Relaxed point defects in GeNa2O3 (C2/m)

Each is one defect in a periodic cell, named by the atoms that it adds and removes. Nearby atoms may have rearranged, and its site needn't be the most stable one. Unless it was free, the lattice is the bulk crystal's, which may come from another functional.

One interstitial H atom (Ge16HNa32O48, charge +1), loosely relaxed in r2SCAN:
97
Lattice="-10.3755 0 0.048 1.7542 8.9844 -5.3619 1.7542 -8.9844 -5.3619" pbc="T T T"
O 1.912 -1.693 -9.66
O 1.916 1.697 -9.657
O -3.291 -1.691 -9.61
O -1.046 0.007 -9.624
O -6.253 0.052 -9.627
O -3.298 1.719 -9.628
Na -7.728 -3.077 -8.025
Na -2.559 -3.086 -8.019
Na -5.145 -1.391 -8.004
Na 0.029 -1.387 -8.048
Na -7.743 -0.012 -7.988
Na -2.562 -0.007 -8.012
Na -5.161 1.427 -7.988
Na 0.022 1.394 -8.012
Na -2.507 3.07 -8.025
Na 2.574 3.076 -7.993
Na -4.924 4.553 -7.78
O 0.748 -6.234 -6.465
O 0.739 -2.755 -6.468
O -4.405 -6.201 -6.429
O -6.645 -4.512 -6.39
O -1.469 -4.498 -6.434
O -4.429 -2.794 -6.403
O -7.026 -1.723 -6.372
O -1.838 -1.7 -6.42
O -4.079 0.002 -6.408
O 1.123 -0.001 -6.426
O -7.008 1.695 -6.387
O -1.821 1.688 -6.417
O -4.404 2.795 -6.392
O 0.772 2.787 -6.427
O -6.648 4.493 -6.392
O -1.475 4.486 -6.424
O -4.41 6.205 -6.384
O 0.771 6.172 -6.438
O -7.075 -7.22 -6.258
Na 1.673 -4.469 -5.621
Ge 1.644 -7.57 -5.446
Ge -0.857 -5.994 -5.363
Na -3.41 -4.491 -5.355
Ge -0.847 -2.983 -5.363
Ge 1.743 -1.514 -5.368
Na -0.84 -0.009 -5.354
Ge -0.834 2.979 -5.351
Ge -0.839 5.986 -5.357
Ge 1.749 7.445 -5.376
Na -0.86 8.971 -5.355
Na -6.036 -8.979 -5.323
Ge -3.419 -7.498 -5.344
Ge -5.938 -5.96 -5.344
Ge -6.022 -2.993 -5.316
Ge -3.438 -1.501 -5.345
Na -6.026 -0.006 -5.327
Ge -8.617 1.491 -5.312
Ge -3.43 1.499 -5.337
Ge -6.02 2.981 -5.315
Na -8.608 4.482 -5.31
Na -3.417 4.492 -5.307
Ge -6.024 6.001 -5.309
Ge -3.433 7.482 -5.331
O -2.442 -6.199 -4.272
O -5.349 -4.49 -4.252
O -0.174 -4.51 -4.314
O -7.648 -2.906 -4.255
O -2.442 -2.804 -4.279
O -5.051 -1.708 -4.253
O 0.152 -1.716 -4.285
O -2.798 -0.013 -4.273
O -5.037 1.692 -4.253
O 0.157 1.683 -4.281
O -2.439 2.787 -4.273
O -5.386 4.495 -4.251
O -0.192 4.488 -4.284
O -2.44 6.198 -4.269
O -7.974 -0.036 -4.239
O -7.63 2.778 -4.237
O -7.637 6.202 -4.237
O -7.593 -5.982 -4.088
H -7.758 -5.03 -4.014
Na -1.696 -4.49 -2.675
Na -9.462 -3.11 -2.651
Na -4.231 -3.076 -2.685
Na -6.902 -1.437 -2.664
Na -1.716 -1.426 -2.685
Na -4.311 -0.021 -2.657
Na 0.868 -0.039 -2.711
Na -6.854 1.379 -2.679
Na -1.736 1.382 -2.711
Na -9.466 3.062 -2.657
Na -4.31 3.083 -2.663
Na -6.899 4.504 -2.654
Na -1.752 4.496 -2.729
O -3.581 -1.702 -1.054
O -0.663 -0.043 -1.117
O -3.579 1.692 -1.059
O -8.774 -1.698 -1.028
O -5.831 0.002 -1.041

One interstitial H atom (Ge16HNa32O48, charge -1), loosely relaxed in r2SCAN:
97
Lattice="-10.3755 0 0.048 1.7542 8.9844 -5.3619 1.7542 -8.9844 -5.3619" pbc="T T T"
O 1.937 -1.726 -9.654
H 2.311 1.623 -9.692
O -3.243 -1.735 -9.629
O -6.063 -0.248 -9.565
O -1.025 -0.01 -9.638
O -3.253 1.675 -9.619
O 1.376 1.86 -9.33
Na 0.075 -1.38 -8.057
Na 0.011 -4.446 -8.026
Na -7.716 -3.106 -7.996
Na -2.552 -3.075 -8.011
Na -5.108 -1.484 -8.022
Na -7.701 -0.03 -8.002
Na -2.573 -0.027 -8.044
Na -5.131 1.382 -8.029
Na -7.701 3.125 -7.993
Na -2.593 3.107 -8.013
Na 0.039 4.427 -8.035
Na -0.162 1.428 -7.933
O 0.556 -6.043 -6.489
O -4.417 -6.171 -6.412
O -6.636 -4.466 -6.389
O -1.558 -4.399 -6.438
O -4.407 -2.76 -6.405
O 0.776 -2.778 -6.441
O -7.005 -1.69 -6.405
O -1.814 -1.649 -6.429
O -4.059 0.012 -6.408
O 1.125 0.003 -6.434
O -7.005 1.691 -6.412
O -1.827 1.704 -6.4
O -4.398 2.78 -6.399
O 0.764 2.782 -6.397
O -6.628 4.455 -6.402
O -1.466 4.48 -6.405
O 0.793 6.095 -6.427
O -4.362 6.17 -6.415
Ge -0.933 -5.907 -5.373
Na -3.45 -4.435 -5.371
Ge -0.841 -2.949 -5.364
Na -0.763 -8.94 -5.349
Ge -8.436 -7.603 -5.327
Ge -3.431 -7.467 -5.329
Ge -5.96 -5.941 -5.284
Na -8.621 -4.541 -5.307
Ge -6.013 -2.964 -5.325
Ge -8.61 -1.506 -5.325
Ge -3.425 -1.477 -5.338
Na -6.014 0.005 -5.345
Na -0.826 0.013 -5.33
Ge -8.609 1.495 -5.316
Ge -3.422 1.504 -5.327
Ge -6.005 2.967 -5.332
Ge -0.826 2.987 -5.314
Na -8.6 4.441 -5.305
Na -3.406 4.485 -5.331
Ge -5.982 5.955 -5.332
Ge -0.806 5.983 -5.35
Ge -8.558 7.396 -5.326
Ge -3.393 7.476 -5.345
Na -5.96 8.94 -5.34
O -2.582 -6.097 -4.297
O -5.306 -4.404 -4.254
O -0.233 -4.426 -4.297
O -7.629 -2.786 -4.255
O -2.447 -2.753 -4.281
O -5.033 -1.66 -4.256
O 0.164 -1.679 -4.29
O -7.954 -0.005 -4.258
O -2.779 0.014 -4.261
O -5.031 1.685 -4.25
O -2.435 2.784 -4.252
O -5.349 4.461 -4.257
O -0.189 4.478 -4.255
O -7.588 6.075 -4.259
O -2.414 6.189 -4.273
O -7.404 -6.044 -4.153
O 0.166 1.689 -4.25
O -7.609 2.767 -4.247
Na -4.256 -3.064 -2.669
Na 0.881 -3.096 -2.698
Na -1.681 -1.455 -2.662
Na -9.457 -0.03 -2.67
Na -4.277 3.092 -2.666
Na -6.892 4.448 -2.657
Na -6.844 -4.444 -2.64
Na -6.871 -1.419 -2.647
Na -4.284 0.008 -2.648
Na -6.892 1.398 -2.629
Na -1.69 1.388 -2.616
Na 0.817 3.091 -2.612
O -0.56 -0.201 -1.156
O -8.693 -1.776 -1.05
O -3.533 -1.691 -1.052
O -5.801 -0.015 -1.056
O -8.679 1.692 -1.044
O -3.619 1.708 -1.043

One interstitial H atom (Ge16HNa32O48, atomic moments summing to 0.8 μB), loosely relaxed in r2SCAN:
97
Lattice="-10.3755 0 0.048 1.7542 8.9844 -5.3619 1.7542 -8.9844 -5.3619" pbc="T T T"
O 1.934 -1.707 -9.652
O -3.254 -1.721 -9.625
O -6.132 -0.121 -9.598
O -1.035 -0.004 -9.63
H 2.372 1.555 -9.593
O -3.271 1.694 -9.636
O 1.438 1.779 -9.315
Na 0.044 -4.483 -8.017
Na -7.724 -3.098 -7.997
Na -2.533 -3.089 -8.021
Na -5.112 -1.436 -8.025
Na 0.065 -1.385 -8.042
Na -7.708 -0.061 -7.96
Na -2.573 -0.026 -8.039
Na -5.15 1.402 -8.029
Na -2.581 3.102 -8.01
Na 2.596 3.141 -7.973
Na 0.027 4.468 -8.03
Na -0.148 1.411 -7.919
O -4.396 -6.173 -6.419
O 0.692 -6.198 -6.362
O -6.636 -4.478 -6.402
O -1.495 -4.462 -6.426
O -4.408 -2.771 -6.413
O 0.779 -2.792 -6.432
O -7.001 -1.695 -6.406
O -1.812 -1.677 -6.426
O -4.059 0.008 -6.409
O 1.118 -0.003 -6.425
O -7.007 1.694 -6.409
O -1.831 1.706 -6.399
O -4.407 2.787 -6.408
O 0.764 2.792 -6.399
O -6.642 4.477 -6.402
O -1.464 4.488 -6.403
O 0.789 6.15 -6.429
O -4.382 6.182 -6.412
Ge -8.424 -7.54 -5.437
Na -3.436 -4.445 -5.361
Ge -0.832 -2.963 -5.356
Na -0.796 -8.964 -5.343
Ge -3.43 -7.483 -5.332
Ge -5.95 -5.944 -5.323
Ge -0.92 -5.943 -5.331
Na -8.614 -4.511 -5.307
Ge -6.011 -2.965 -5.329
Ge -8.604 -1.505 -5.319
Ge -3.423 -1.487 -5.339
Na -6.009 0.004 -5.337
Na -0.831 0.005 -5.331
Ge -8.611 1.495 -5.315
Ge -3.424 1.505 -5.33
Ge -6.01 2.977 -5.333
Ge -0.831 2.99 -5.321
Na -8.603 4.475 -5.307
Na -3.408 4.488 -5.333
Ge -5.993 5.975 -5.332
Ge -0.818 5.991 -5.346
Ge -8.578 7.43 -5.321
Ge -3.402 7.478 -5.341
Na -5.968 8.952 -5.343
O -7.504 -6.148 -4.273
O -2.544 -6.13 -4.28
O -0.217 -4.469 -4.283
O -5.342 -4.446 -4.258
O -7.622 -2.793 -4.252
O -2.435 -2.773 -4.277
O -5.029 -1.68 -4.257
O 0.166 -1.696 -4.285
O -7.955 -0.004 -4.255
O -2.782 0.006 -4.262
O -5.029 1.693 -4.255
O 0.16 1.691 -4.259
O -7.614 2.782 -4.252
O -5.361 4.475 -4.264
O -0.184 4.488 -4.259
O -7.6 6.136 -4.251
O -2.419 6.193 -4.266
O -2.436 2.792 -4.247
Na -6.877 -4.476 -2.652
Na -4.278 -3.072 -2.66
Na -1.697 -1.428 -2.662
Na -9.474 -0.044 -2.684
Na -4.287 -0.005 -2.653
Na -6.867 1.401 -2.656
Na -9.443 3.105 -2.665
Na -4.292 3.086 -2.66
Na -6.878 4.486 -2.657
Na -9.49 -3.092 -2.64
Na -6.876 -1.412 -2.649
Na -1.703 1.398 -2.643
O -3.545 -1.692 -1.052
O -0.578 -0.086 -1.127
O -5.8 -0.004 -1.058
O -8.676 1.689 -1.111
O -8.724 -1.737 -1.043
O -3.586 1.711 -1.029
